Relaxed structures from a DFT study of the reaction N-Hf(NH2)(NMe2)2* + NH3 → N-Hf(NH2)2(NMe2)* + HNMe2 (co-reactant's ligand exchange; following N-H* + Hf(NMe2)4 → N-Hf(NMe2)3* + HNMe2 and then N-Hf(NMe2)3* + NH3 → N-Hf(NH2)(NMe2)2* + HNMe2; the grafted Hf is bonded to one NH and one NH2 of the surface) on β-Si3N4(0001) with 6.0 NH2 and 6.0 NH per nm²

They can include metastable forms and reference structures, such as a clean host or a free molecule. Learned potentials proposed many of the starting structures, and made any amorphous part.

A slab (C2H54HfN72Si45), relaxed in r2SCAN+rVV10 with the first 60 atoms held:
174
Lattice="13.1581 0 0 -6.5791 11.3953 0 0 0 27.5" pbc="T T F"
H 10.907 0.976 6
H 6.859 1.361 6
H 1.971 1.461 6
H 4.328 4.775 6
H 0.28 5.159 6
H 8.55 5.26 6
H -2.251 8.573 6
H 6.859 8.958 6
H 1.971 9.058 6
H 4.546 1.866 6.36
H -0.657 2.727 6.36
H 9.269 3.005 6.359
H -2.033 5.664 6.36
H 5.922 6.525 6.36
H 2.689 6.803 6.359
H 4.546 9.463 6.36
H -0.657 10.323 6.36
H -3.89 10.602 6.359
N 8.772 0 7.197
Si 10.487 0.212 7.197
Si 7.731 1.379 7.197
Si 1.52 2.207 7.197
N -0.203 2.392 7.197
N 4.609 2.426 7.197
N 8.752 2.779 7.197
N 2.193 3.798 7.197
Si 3.908 4.011 7.197
Si 1.152 5.177 7.197
Si 8.099 6.006 7.197
N -1.97 6.225 7.197
N 6.376 6.191 7.197
N 2.173 6.577 7.197
N -4.386 7.597 7.197
Si -2.672 7.809 7.197
Si 7.731 8.975 7.197
Si 1.52 9.804 7.197
N -0.203 9.989 7.197
N 4.609 10.023 7.197
N -4.406 10.375 7.197
N 4.386 0 8.649
N 10.985 1.02 8.649
N 1.97 1.372 8.649
N 6.783 1.406 8.649
Si 5.059 1.591 8.649
Si -1.152 2.42 8.649
Si 9.251 3.586 8.649
N -2.193 3.799 8.649
N 4.406 4.818 8.649
N 0.203 5.205 8.649
N 8.549 5.171 8.649
Si -1.52 5.389 8.649
Si 5.427 6.218 8.649
Si 2.672 7.384 8.649
N 4.386 7.597 8.649
N -2.173 8.617 8.649
N 1.97 8.969 8.649
N 6.782 9.003 8.649
Si 5.059 9.188 8.649
Si -1.152 10.017 8.649
Si -3.908 11.183 8.649
N 8.771 -0.001 10.124
Si 10.491 0.198 10.1
Si 7.74 1.389 10.101
Si 1.507 2.214 10.089
N -0.217 2.389 10.09
N 4.615 2.414 10.099
N 8.757 2.795 10.096
N 2.193 3.801 10.138
Si 3.914 4.004 10.104
Si 1.158 5.194 10.108
Si 8.085 6.008 10.102
N -1.957 6.211 10.098
N 6.359 6.189 10.094
N 2.181 6.594 10.097
N -4.386 7.598 10.128
Si -2.664 7.795 10.103
Si 7.738 8.987 10.103
Si 1.508 9.804 10.103
N -0.217 9.986 10.094
N 4.619 10.011 10.094
N -4.397 10.388 10.095
N 10.979 1.006 11.55
N 1.973 1.379 11.535
Si -1.174 2.406 11.541
N 6.797 1.408 11.556
Si 5.078 1.58 11.551
Si 9.244 3.609 11.556
N 4.398 4.811 11.557
N 0.223 5.209 11.562
N 8.536 5.183 11.556
Si -1.495 5.388 11.565
Si 5.415 6.213 11.557
Si 2.666 7.401 11.563
N -2.17 8.6 11.556
N 1.954 8.977 11.558
N 6.799 9.026 11.559
Si 5.077 9.191 11.56
Si -1.158 9.998 11.555
Si -3.903 11.193 11.554
N -2.186 11.388 11.648
N -2.193 3.801 11.651
N 4.386 7.604 11.653
N -0.159 2.395 12.912
N 4.563 2.458 12.923
N 8.74 2.738 12.938
N 6.433 6.24 12.928
N -1.996 6.26 12.946
N 2.164 6.53 12.943
N -0.152 10.006 12.938
N 4.572 10.065 12.94
N -4.411 10.349 12.95
Si 10.48 0.24 13.026
Si 7.729 1.365 13.015
Si 1.531 2.218 12.964
Si 3.921 4.04 13.037
Si 8.127 6.021 13.019
Si -2.671 7.826 13.025
Si 7.727 8.974 13.025
Si 1.544 9.803 13.026
Si 1.12 5.182 13.059
N 8.77 0.001 13.178
N 2.202 3.794 13.232
N -4.378 7.613 13.182
H 9.498 2.688 13.618
H -0.519 3.041 13.612
H 6.094 6.921 13.608
H 4.166 9.431 13.627
H -3.661 10.299 13.639
H -0.534 10.623 13.649
H -2.369 5.631 13.655
H 2.895 6.506 13.653
H 4.663 1.919 13.772
N 10.866 1.149 14.43
N 4.391 4.92 14.428
N 8.687 5.195 14.428
N -2.239 8.734 14.437
N 6.73 8.902 14.433
N 2.109 8.989 14.435
N 6.742 1.346 14.454
N 1.811 1.5 14.543
N 0.289 4.982 14.519
H 5.359 5.203 14.471
H 8.387 4.242 14.574
H 1.816 8.044 14.629
H -1.251 8.859 14.607
H 6.059 9.642 14.583
H 1.276 0.646 14.67
H 2.779 1.277 14.744
H 11.79 1.453 14.708
H 6.366 2.239 14.747
H -0.425 5.654 14.766
H 7.217 0.918 15.238
H 10.299 0.941 15.238
H 4.093 4.461 15.288
H 8.648 5.731 15.283
H -2.703 8.408 15.274
H 7.207 8.654 15.287
H 2.193 9.543 15.274
Hf 1.279 3.609 15.818
N -0.281 2.47 16.543
H -1.59 4.112 16.451
H 3.624 2.129 16.552
N 3.153 3.024 16.59
H 10.781 2.575 16.814
H 12.156 0.518 16.946
H 0.765 0.686 16.914
C -1.468 3.171 16.992
H 0.947 6.007 17.124
C -0.162 1.188 17.2
N 1.344 5.085 17.239
H 3.64 3.592 17.271
H -1.43 3.403 18.068
H 1.677 4.991 18.189
H -0.153 1.286 18.297

A slab (C2H54HfN72Si45), relaxed in r2SCAN+rVV10 with the first 60 atoms held:
174
Lattice="13.1581 0 0 -6.5791 11.3953 0 0 0 27.5" pbc="T T F"
H 10.907 0.976 6
H 6.859 1.361 6
H 1.971 1.461 6
H 4.328 4.775 6
H 0.28 5.159 6
H 8.55 5.26 6
H -2.251 8.573 6
H 6.859 8.958 6
H 1.971 9.058 6
H 4.546 1.866 6.36
H -0.657 2.727 6.36
H 9.268 3.005 6.359
H -2.033 5.664 6.36
H 5.922 6.525 6.36
H 2.69 6.803 6.359
H 4.546 9.463 6.36
H -0.657 10.323 6.36
H -3.89 10.602 6.359
N 8.772 0 7.197
Si 10.487 0.212 7.197
Si 7.731 1.378 7.197
Si 1.52 2.207 7.197
N -0.203 2.392 7.197
N 4.609 2.426 7.197
N 8.752 2.779 7.197
N 2.193 3.798 7.197
Si 3.908 4.011 7.197
Si 1.152 5.177 7.197
Si 8.099 6.006 7.197
N -1.97 6.225 7.197
N 6.376 6.19 7.197
N 2.173 6.577 7.197
N -4.386 7.597 7.197
Si -2.672 7.809 7.197
Si 7.731 8.975 7.197
Si 1.52 9.804 7.197
N -0.203 9.989 7.197
N 4.609 10.023 7.197
N -4.406 10.375 7.197
N 4.386 0 8.649
N 10.985 1.02 8.649
N 1.97 1.372 8.649
N 6.782 1.406 8.649
Si 5.059 1.591 8.649
Si -1.152 2.42 8.649
Si 9.251 3.586 8.649
N -2.193 3.798 8.649
N 4.406 4.818 8.649
N 0.203 5.205 8.649
N 8.549 5.171 8.649
Si -1.52 5.39 8.649
Si 5.427 6.218 8.649
Si 2.672 7.384 8.649
N 4.386 7.597 8.649
N -2.173 8.617 8.649
N 1.97 8.969 8.649
N 6.782 9.003 8.649
Si 5.059 9.188 8.649
Si -1.152 10.017 8.649
Si -3.908 11.183 8.649
Si 10.491 0.199 10.101
Si 7.74 1.388 10.1
Si 1.508 2.213 10.091
N -0.217 2.388 10.092
N 4.613 2.414 10.098
N 8.757 2.795 10.096
N 2.192 3.801 10.135
Si 3.913 4.004 10.102
Si 1.157 5.193 10.109
Si 8.085 6.009 10.101
N -1.957 6.21 10.1
N 6.36 6.193 10.093
N 2.18 6.593 10.097
N -4.386 7.599 10.13
Si -2.664 7.795 10.104
Si 7.737 8.988 10.104
Si 1.508 9.803 10.102
N -0.217 9.987 10.094
N 4.619 10.011 10.096
N -4.397 10.389 10.096
N 2.192 11.394 10.124
N 1.974 1.381 11.54
Si 5.077 1.581 11.55
Si -1.172 2.404 11.544
N 4.401 4.813 11.55
N 10.977 1.006 11.553
N 6.795 1.407 11.553
Si 9.245 3.609 11.555
N 0.223 5.209 11.566
N 8.539 5.184 11.555
Si -1.494 5.387 11.567
Si 5.415 6.215 11.554
Si 2.664 7.4 11.564
N -2.169 8.6 11.557
N 1.952 8.975 11.558
N 6.798 9.028 11.561
Si 5.076 9.192 11.562
Si -1.16 9.999 11.554
Si -3.905 11.195 11.556
N -2.188 11.389 11.648
N -2.192 3.799 11.654
N 4.385 7.605 11.654
N -0.156 2.39 12.916
N 4.572 2.463 12.922
N 8.737 2.739 12.936
N 6.436 6.243 12.922
N 2.163 6.53 12.947
N -0.156 10.009 12.937
N 4.569 10.066 12.943
Si 10.475 0.24 13.028
Si 7.727 1.365 13.011
Si 1.536 2.225 12.97
Si 3.927 4.045 13.032
Si 8.127 6.024 13.016
N -1.996 6.257 12.95
Si -2.668 7.827 13.027
Si 7.728 8.975 13.026
Si 1.539 9.803 13.023
N -4.412 10.352 12.954
Si 1.128 5.172 13.06
N 8.764 0 13.175
N 2.213 3.796 13.21
N -4.376 7.614 13.182
H 9.498 2.681 13.614
H -0.519 3.038 13.613
H -2.392 5.63 13.649
H 2.908 6.493 13.643
H 6.092 6.917 13.606
H 4.157 9.433 13.629
H -3.66 10.299 13.64
H -0.541 10.621 13.65
H 4.701 1.93 13.772
N 10.841 1.151 14.436
N 4.391 4.934 14.416
N 8.685 5.194 14.424
N -2.236 8.737 14.438
N 6.729 8.899 14.432
N 2.101 8.983 14.432
N 6.742 1.356 14.455
N 0.303 4.96 14.526
H 5.363 5.201 14.476
N 1.815 1.516 14.558
H 8.39 4.238 14.558
H 1.807 8.032 14.594
H -1.246 8.854 14.607
H 6.047 9.629 14.576
H 1.302 0.647 14.674
H 11.751 1.474 14.736
H -0.473 5.57 14.746
H 2.785 1.308 14.767
H 6.401 2.262 14.753
H 7.214 0.916 15.234
H 10.258 0.956 15.236
H 4.051 4.502 15.28
H 8.631 5.724 15.282
H -2.695 8.401 15.275
H 7.202 8.651 15.288
H 2.114 9.523 15.285
Hf 1.185 3.588 15.887
H 3.737 2.425 16.435
H 0.633 6.698 16.378
H -0.104 1.243 16.608
N -0.223 2.245 16.556
N 3.146 3.236 16.568
H -0.964 2.51 17.191
H 3.5 3.733 17.376
N 0.886 4.902 17.427
C 0.715 6.338 17.404
H 1.562 6.858 17.88
H -0.191 6.644 17.952
H 1.114 3.348 18.823
C 0.997 4.432 18.793
H 1.863 4.879 19.309
H 0.105 4.694 19.383

A slab (C2H54HfN72Si45), relaxed in r2SCAN+rVV10 with the first 60 atoms held:
174
Lattice="13.1581 0 0 -6.5791 11.3953 0 0 0 27.5" pbc="T T F"
H 10.907 0.976 6
H 6.859 1.361 6
H 1.971 1.461 6
H 4.328 4.775 6
H 0.28 5.159 6
H 8.55 5.26 6
H -2.251 8.573 6
H 6.859 8.958 6
H 1.971 9.058 6
H 4.546 1.866 6.36
H -0.657 2.727 6.36
H 9.269 3.005 6.359
H -2.033 5.664 6.36
H 5.922 6.525 6.36
H 2.689 6.803 6.359
H 4.546 9.463 6.36
H -0.657 10.323 6.36
H -3.89 10.602 6.359
N 8.772 0 7.197
Si 10.487 0.212 7.197
Si 7.731 1.379 7.197
Si 1.52 2.207 7.197
N -0.203 2.392 7.197
N 4.609 2.426 7.197
N 8.752 2.779 7.197
N 2.193 3.798 7.197
Si 3.908 4.011 7.197
Si 1.152 5.177 7.197
Si 8.099 6.006 7.197
N -1.97 6.225 7.197
N 6.376 6.191 7.197
N 2.173 6.577 7.197
N -4.386 7.597 7.197
Si -2.672 7.809 7.197
Si 7.731 8.975 7.197
Si 1.52 9.804 7.197
N -0.203 9.989 7.197
N 4.609 10.023 7.197
N -4.406 10.375 7.197
N 4.386 0 8.649
N 10.985 1.02 8.649
N 1.97 1.372 8.649
N 6.783 1.406 8.649
Si 5.059 1.591 8.649
Si -1.152 2.42 8.649
Si 9.251 3.586 8.649
N -2.193 3.799 8.649
N 4.406 4.818 8.649
N 0.203 5.205 8.649
N 8.549 5.171 8.649
Si -1.52 5.389 8.649
Si 5.427 6.218 8.649
Si 2.672 7.384 8.649
N 4.386 7.597 8.649
N -2.173 8.617 8.649
N 1.97 8.969 8.649
N 6.782 9.003 8.649
Si 5.059 9.188 8.649
Si -1.152 10.017 8.649
Si -3.908 11.183 8.649
N 8.773 0 10.13
Si 10.494 0.201 10.102
Si 7.737 1.389 10.102
Si 1.506 2.208 10.103
N -0.219 2.393 10.095
N 4.618 2.412 10.095
N 8.759 2.792 10.094
N 2.193 3.799 10.132
Si 3.914 3.998 10.102
Si 1.158 5.189 10.103
Si 8.085 6.006 10.101
N -1.965 6.21 10.094
N 6.36 6.191 10.095
N 2.181 6.59 10.093
N -4.386 7.596 10.132
Si -2.665 7.797 10.101
Si 7.738 8.987 10.102
Si 1.507 9.805 10.102
N -0.219 9.988 10.095
N 4.618 10.011 10.094
N -4.398 10.388 10.094
N 10.992 1.003 11.557
N 1.951 1.376 11.555
N 6.795 1.418 11.557
Si 5.074 1.585 11.558
Si -1.162 2.409 11.557
Si 9.244 3.599 11.556
N 4.414 4.8 11.557
N 0.214 5.222 11.557
N 8.527 5.173 11.558
Si -1.505 5.383 11.553
Si 5.414 6.208 11.554
Si 2.668 7.4 11.553
N 4.387 7.599 11.645
N -2.164 8.594 11.557
N 1.955 8.973 11.555
N 6.795 9.016 11.556
Si 5.076 9.185 11.555
Si -1.161 10.003 11.558
Si -3.912 11.199 11.555
N -2.192 11.392 11.648
N 10.963 3.798 11.651
N -0.154 2.426 12.938
N 4.56 2.448 12.939
N 8.754 2.72 12.938
N -2.037 6.239 12.942
N 6.415 6.222 12.941
N 2.182 6.517 12.927
N -0.154 10.01 12.938
N 4.566 10.048 12.939
N -4.402 10.318 12.935
Si 10.478 0.225 13.018
Si 7.723 1.357 13.02
Si 1.544 2.204 13.026
Si 3.898 4.022 13.018
Si 1.146 5.159 13.026
Si 8.108 6.008 13.017
Si -2.686 7.826 13.019
Si 7.723 8.961 13.019
Si 1.54 9.8 13.022
N 2.196 3.798 13.179
N 8.768 7.595 13.185
N 2.196 11.392 13.184
H 4.128 1.82 13.619
H 9.512 2.674 13.618
H -0.503 3.08 13.635
H -2.527 5.606 13.578
H 2.925 6.499 13.623
H 6.079 6.906 13.618
H 4.147 9.415 13.619
H -3.649 10.284 13.621
H -0.499 10.677 13.627
H -0.625 5.808 14.267
N 10.925 1.125 14.429
N 6.722 1.286 14.426
N 2.106 1.384 14.432
N 4.348 4.904 14.445
N 0.176 5.189 14.449
N 8.672 5.169 14.422
N -2.242 8.725 14.424
N 6.724 8.89 14.431
N 2.105 8.975 14.431
H 8.362 4.214 14.538
H 5.336 5.109 14.534
H 1.798 0.43 14.557
H 11.911 1.307 14.56
H 6.041 2.02 14.557
H 1.784 8.034 14.609
H -1.261 8.906 14.58
H 6.062 9.641 14.566
H 10.498 0.789 15.281
H 7.21 1.069 15.284
H 1.964 1.938 15.275
H 4.003 4.461 15.289
H 8.581 5.693 15.281
H -2.7 8.428 15.273
H 7.229 8.684 15.282
H 2.071 9.528 15.277
H -2.215 6.159 16.056
H 3.115 6.363 16.071
Hf 0.724 5.101 16.399
N 2.371 6.231 16.75
N 1.242 3.19 16.978
H 0.583 2.429 17.092
C -2.126 6.174 17.145
H 2.082 2.948 17.485
H 2.55 6.837 17.54
H -2.339 7.199 17.489
H -2.916 5.525 17.551
N -0.813 5.735 17.557
C -0.664 5.699 18.997
H 0.328 5.327 19.274
H -0.781 6.696 19.446
H -1.404 5.033 19.466
